Relaxed structures: I4/mmm CaO2(001) on Pnma Sr2Ge(100)

9 cells of CaO2(001) on 2 of Sr2Ge(100), with [010] along [001]; the film is strained by +4.7% and −2.5% in the plane and −1.0% along its normal. The learned potential PET-MAD placed the film on the substrate, for up to three pairs of terminations. DFT then relaxed up to 6 Å on each side of the interface, with the rest of the substrate held and the rest of the film rigid, and the same atoms of each slab alone.

The interface (54 Ca, 24 Ge, 108 O and 48 Sr atoms), relaxed in r2SCAN+rVV10:
234
Lattice="0 9.5694 0 -10.2805 0 0 0 0 57.6" pbc="T T F"
Sr -8.994 7.729 7.148
Sr -3.854 7.729 7.148
Sr -8.996 3.782 7.63
Sr -3.856 3.782 7.63
Ge -6.424 5.863 8.378
Ge -1.284 5.863 8.378
Ge -8.993 0.982 8.852
Ge -3.853 0.982 8.852
Sr -6.422 8.996 9.502
Sr -1.282 8.996 9.502
Sr -6.419 3.115 10.478
Sr -1.279 3.115 10.478
Sr -8.991 6.472 10.84
Sr -3.851 6.472 10.84
Sr -8.996 0.746 12.006
Sr -3.856 0.746 12.006
Ge -6.425 8.595 12.707
Ge -1.285 8.595 12.707
Ge -8.995 3.81 12.764
Ge -3.855 3.81 12.764
Sr -6.425 5.537 13.531
Sr -1.285 5.537 13.531
Sr -6.425 1.677 14.612
Sr -1.285 1.677 14.612
Sr -8.995 7.893 14.914
Sr -3.855 7.893 14.914
Sr -8.995 4.032 15.995
Sr -3.855 4.032 15.995
Ge -8.995 0.974 16.819
Ge -3.855 0.974 16.819
Ge -6.425 5.759 16.762
Ge -1.285 5.759 16.762
Sr -6.425 8.817 17.586
Sr -1.285 8.817 17.586
Sr -6.425 3.108 18.667
Sr -1.285 3.108 18.667
Sr -8.995 6.461 18.969
Sr -3.855 6.461 18.969
Sr -8.995 0.753 20.05
Sr -3.855 0.753 20.05
Ge -6.425 8.595 20.817
Ge -1.285 8.595 20.817
Ge -8.995 3.81 20.874
Ge -3.855 3.81 20.874
Sr -6.425 5.537 21.641
Sr -1.285 5.537 21.641
Sr -6.425 1.677 22.722
Sr -1.285 1.677 22.722
Sr -8.995 7.893 23.024
Sr -3.855 7.893 23.024
Sr -8.995 4.032 24.105
Sr -3.855 4.032 24.105
Ge -8.995 0.974 24.929
Ge -3.855 0.974 24.929
Ge -6.425 5.759 24.872
Ge -1.285 5.759 24.872
Sr -6.476 8.835 25.617
Sr -1.198 8.787 25.677
Sr -1.207 2.795 26.767
Sr -6.426 2.976 26.782
Sr -3.862 6.394 26.981
Sr -8.92 6.631 27.317
Sr -3.831 0.335 28.284
Ge -6.286 8.117 28.566
Ge -1.121 8.624 28.747
Ge -3.739 3.613 28.868
Sr -8.642 0.206 29.656
Ge -8.794 4.097 29.974
Sr -1.619 5.901 30.248
Sr -5.651 5.714 30.354
O -3.548 4.306 30.763
Sr -5.823 2.14 31.05
Sr -1.757 2.348 30.972
O -0.028 4.114 30.983
O -7.385 4.173 31.091
O -7.64 0.73 31.657
O -4.729 0.209 32.41
O -2.059 6.523 32.528
O -9.002 6.639 32.529
O -1.583 0.191 32.566
O -5.569 6.591 32.631
Ca -7.331 8.348 32.912
Ca -3.594 4.694 33.136
O -1.918 3.142 33.269
O -5.393 3.16 33.268
Ca -0.106 4.779 33.336
Ca -7.095 4.816 33.446
Ca -3.69 8.011 33.426
Ca -0.244 8.047 33.605
Ca -7.286 1.65 33.712
O -5.412 0.029 33.754
Ca -0.161 1.629 33.778
Ca -3.679 1.664 33.792
O -1.997 0.034 34.028
O -8.823 3.288 34.042
O -5.134 6.235 34.016
O -1.871 6.298 33.99
O -8.705 6.49 34.006
O -8.891 0.029 34.175
O -6.897 1.763 35.938
O -7.039 4.935 35.908
O -3.65 4.944 35.904
O -0.287 4.999 35.913
O -7.002 8.126 35.904
O -0.388 8.135 35.934
O -3.675 8.249 35.919
O -3.631 1.886 35.961
O -0.393 1.851 35.958
Ca -8.802 3.311 36.394
Ca -8.791 0.038 36.45
Ca -5.378 6.496 36.465
Ca -1.975 6.471 36.639
Ca -8.79 6.461 36.675
Ca -5.409 0.052 36.813
Ca -1.938 0.095 36.751
Ca -5.375 3.31 36.813
Ca -1.945 3.328 36.818
O -7.09 1.597 37.395
O -3.663 1.597 37.395
O -0.237 1.597 37.395
O -7.09 4.787 37.395
O -3.663 4.787 37.395
O -0.237 4.787 37.395
O -7.09 7.977 37.395
O -3.663 7.977 37.395
O -0.237 7.977 37.395
O -8.803 0.002 39.177
O -5.376 0.002 39.177
O -1.95 0.002 39.177
O -8.803 3.192 39.177
O -5.376 3.192 39.177
O -1.95 3.192 39.177
O -8.803 6.382 39.177
O -5.376 6.382 39.177
O -1.95 6.382 39.177
Ca -7.09 1.597 39.927
Ca -3.664 1.597 39.927
Ca -0.237 1.597 39.927
Ca -7.09 4.787 39.927
Ca -3.664 4.787 39.927
Ca -0.237 4.787 39.927
Ca -7.09 7.976 39.927
Ca -3.664 7.976 39.927
Ca -0.237 7.976 39.927
O -8.804 0.002 40.677
O -5.377 0.002 40.677
O -1.95 0.002 40.677
O -8.804 3.192 40.677
O -5.377 3.192 40.677
O -1.95 3.192 40.677
O -8.804 6.382 40.677
O -5.377 6.382 40.677
O -1.95 6.382 40.677
O -7.09 1.597 42.46
O -3.663 1.597 42.46
O -0.236 1.597 42.46
O -7.09 4.787 42.46
O -3.663 4.787 42.46
O -0.236 4.787 42.46
O -7.09 7.977 42.46
O -3.663 7.977 42.46
O -0.236 7.977 42.46
Ca -8.804 0.002 43.21
Ca -5.377 0.002 43.21
Ca -1.95 0.002 43.21
Ca -8.804 3.192 43.21
Ca -5.377 3.192 43.21
Ca -1.95 3.192 43.21
Ca -8.804 6.381 43.21
Ca -5.377 6.381 43.21
Ca -1.95 6.381 43.21
O -7.09 1.597 43.96
O -3.663 1.597 43.96
O -0.237 1.597 43.96
O -7.09 4.787 43.96
O -3.663 4.787 43.96
O -0.237 4.787 43.96
O -7.09 7.977 43.96
O -3.663 7.977 43.96
O -0.237 7.977 43.96
O -8.803 0.002 45.742
O -5.376 0.002 45.742
O -1.95 0.002 45.742
O -8.803 3.192 45.742
O -5.376 3.192 45.742
O -1.95 3.192 45.742
O -8.803 6.382 45.742
O -5.376 6.382 45.742
O -1.95 6.382 45.742
Ca -7.108 1.597 46.476
Ca -3.681 1.597 46.476
Ca -0.254 1.597 46.476
Ca -7.108 4.787 46.476
Ca -3.681 4.787 46.476
Ca -0.254 4.787 46.476
Ca -7.108 7.976 46.476
Ca -3.681 7.976 46.476
Ca -0.254 7.976 46.476
O -8.831 0.006 47.235
O -5.404 0.006 47.235
O -1.977 0.006 47.235
O -8.831 3.196 47.235
O -5.404 3.196 47.235
O -1.977 3.196 47.235
O -8.831 6.386 47.235
O -5.404 6.386 47.235
O -1.977 6.386 47.235
O -7.094 1.594 49.048
O -3.667 1.594 49.048
O -0.24 1.594 49.048
O -7.094 4.783 49.048
O -3.667 4.783 49.048
O -0.24 4.783 49.048
O -7.094 7.973 49.048
O -3.667 7.973 49.048
O -0.24 7.973 49.048
Ca -8.814 3.183 49.729
Ca -5.387 3.183 49.729
Ca -1.96 3.183 49.729
Ca -8.814 6.373 49.729
Ca -5.387 6.373 49.729
Ca -1.96 6.373 49.729
Ca -8.814 9.563 49.729
Ca -5.387 9.563 49.729
Ca -1.96 9.563 49.729
O -7.102 1.585 50.555
O -3.676 1.585 50.555
O -0.249 1.585 50.555
O -7.102 4.774 50.555
O -3.676 4.774 50.555
O -0.249 4.774 50.555
O -7.102 7.964 50.555
O -3.676 7.964 50.555
O -0.249 7.964 50.555

The strained slab of I4/mmm CaO2(001) alone (54 Ca and 108 O atoms), relaxed in r2SCAN+rVV10:
162
Lattice="0 9.5694 0 -10.2805 0 0 0 0 32" pbc="T T F"
O -8.754 0.372 7.059
O -5.327 0.372 7.058
O -1.9 0.371 7.059
O -8.424 3.609 7.138
O -4.998 3.61 7.139
O -1.572 3.608 7.138
O -8.841 6.818 7.128
O -5.415 6.818 7.129
O -1.988 6.819 7.131
Ca -7.101 8.28 7.828
Ca -3.674 8.281 7.827
Ca -0.247 8.28 7.83
Ca -7.077 1.825 7.919
Ca -3.65 1.826 7.92
Ca -0.224 1.825 7.919
Ca -10.175 5.048 7.894
Ca -6.749 5.05 7.896
Ca -3.321 5.05 7.896
O -5.37 0.19 8.549
O -8.797 0.189 8.55
O -1.944 0.189 8.55
O -8.806 3.303 8.56
O -5.38 3.303 8.562
O -1.952 3.304 8.561
O -8.451 6.525 8.551
O -5.023 6.526 8.55
O -1.595 6.524 8.551
O -6.888 2.017 10.345
O -3.46 2.018 10.345
O -0.034 2.017 10.345
O -7.044 5.21 10.339
O -3.617 5.209 10.339
O -0.189 5.209 10.339
O -6.884 8.412 10.34
O -3.458 8.411 10.341
O -0.031 8.412 10.34
Ca -8.722 6.698 11.049
Ca -5.295 6.698 11.047
Ca -1.868 6.698 11.047
Ca -8.651 0.311 11.081
Ca -5.224 0.31 11.084
Ca -1.797 0.31 11.082
Ca -8.638 3.504 11.057
Ca -5.212 3.504 11.058
Ca -1.784 3.504 11.059
O -6.974 1.795 11.809
O -3.547 1.795 11.809
O -0.12 1.795 11.809
O -6.974 4.985 11.809
O -3.547 4.985 11.809
O -0.12 4.985 11.809
O -6.974 8.175 11.809
O -3.547 8.175 11.809
O -0.12 8.175 11.809
O -8.687 0.2 13.592
O -5.26 0.2 13.592
O -1.833 0.2 13.592
O -8.687 3.39 13.592
O -5.26 3.39 13.592
O -1.833 3.39 13.592
O -8.687 6.58 13.592
O -5.26 6.58 13.592
O -1.833 6.58 13.592
Ca -6.974 1.795 14.342
Ca -3.547 1.795 14.342
Ca -0.121 1.795 14.342
Ca -6.974 4.985 14.342
Ca -3.547 4.985 14.342
Ca -0.121 4.985 14.342
Ca -6.974 8.175 14.342
Ca -3.547 8.175 14.342
Ca -0.121 8.175 14.342
O -8.687 0.201 15.092
O -5.26 0.201 15.092
O -1.834 0.201 15.092
O -8.687 3.39 15.092
O -5.26 3.39 15.092
O -1.834 3.39 15.092
O -8.687 6.58 15.092
O -5.26 6.58 15.092
O -1.834 6.58 15.092
O -6.973 1.795 16.874
O -3.547 1.795 16.874
O -0.12 1.795 16.874
O -6.973 4.985 16.874
O -3.547 4.985 16.874
O -0.12 4.985 16.874
O -6.973 8.175 16.874
O -3.547 8.175 16.874
O -0.12 8.175 16.874
Ca -8.688 0.2 17.625
Ca -5.261 0.2 17.625
Ca -1.834 0.2 17.625
Ca -8.688 3.39 17.625
Ca -5.261 3.39 17.625
Ca -1.834 3.39 17.625
Ca -8.688 6.58 17.625
Ca -5.261 6.58 17.625
Ca -1.834 6.58 17.625
O -6.974 1.795 18.374
O -3.547 1.795 18.374
O -0.12 1.795 18.374
O -6.974 4.985 18.374
O -3.547 4.985 18.374
O -0.12 4.985 18.374
O -6.974 8.175 18.374
O -3.547 8.175 18.374
O -0.12 8.175 18.374
O -8.687 0.2 20.157
O -5.26 0.2 20.157
O -1.833 0.2 20.157
O -8.687 3.39 20.157
O -5.26 3.39 20.157
O -1.833 3.39 20.157
O -8.687 6.58 20.157
O -5.26 6.58 20.157
O -1.833 6.58 20.157
Ca -6.991 1.795 20.891
Ca -3.565 1.795 20.891
Ca -0.138 1.795 20.891
Ca -6.991 4.985 20.891
Ca -3.565 4.985 20.891
Ca -0.138 4.985 20.891
Ca -6.991 8.175 20.891
Ca -3.565 8.175 20.891
Ca -0.138 8.175 20.891
O -8.714 0.205 21.65
O -5.287 0.205 21.65
O -1.86 0.205 21.65
O -8.714 3.394 21.65
O -5.287 3.394 21.65
O -1.86 3.394 21.65
O -8.714 6.584 21.65
O -5.287 6.584 21.65
O -1.86 6.584 21.65
O -6.977 1.792 23.462
O -3.55 1.792 23.462
O -0.124 1.792 23.462
O -6.977 4.982 23.462
O -3.55 4.982 23.462
O -0.124 4.982 23.462
O -6.977 8.171 23.462
O -3.55 8.171 23.462
O -0.124 8.171 23.462
Ca -8.697 0.192 24.144
Ca -5.271 0.192 24.144
Ca -1.844 0.192 24.144
Ca -8.697 3.382 24.144
Ca -5.271 3.382 24.144
Ca -1.844 3.382 24.144
Ca -8.697 6.572 24.144
Ca -5.271 6.572 24.144
Ca -1.844 6.572 24.144
O -6.986 1.783 24.969
O -3.559 1.783 24.969
O -0.132 1.783 24.969
O -6.986 4.973 24.969
O -3.559 4.973 24.969
O -0.132 4.973 24.969
O -6.986 8.163 24.969
O -3.559 8.163 24.969
O -0.132 8.163 24.969
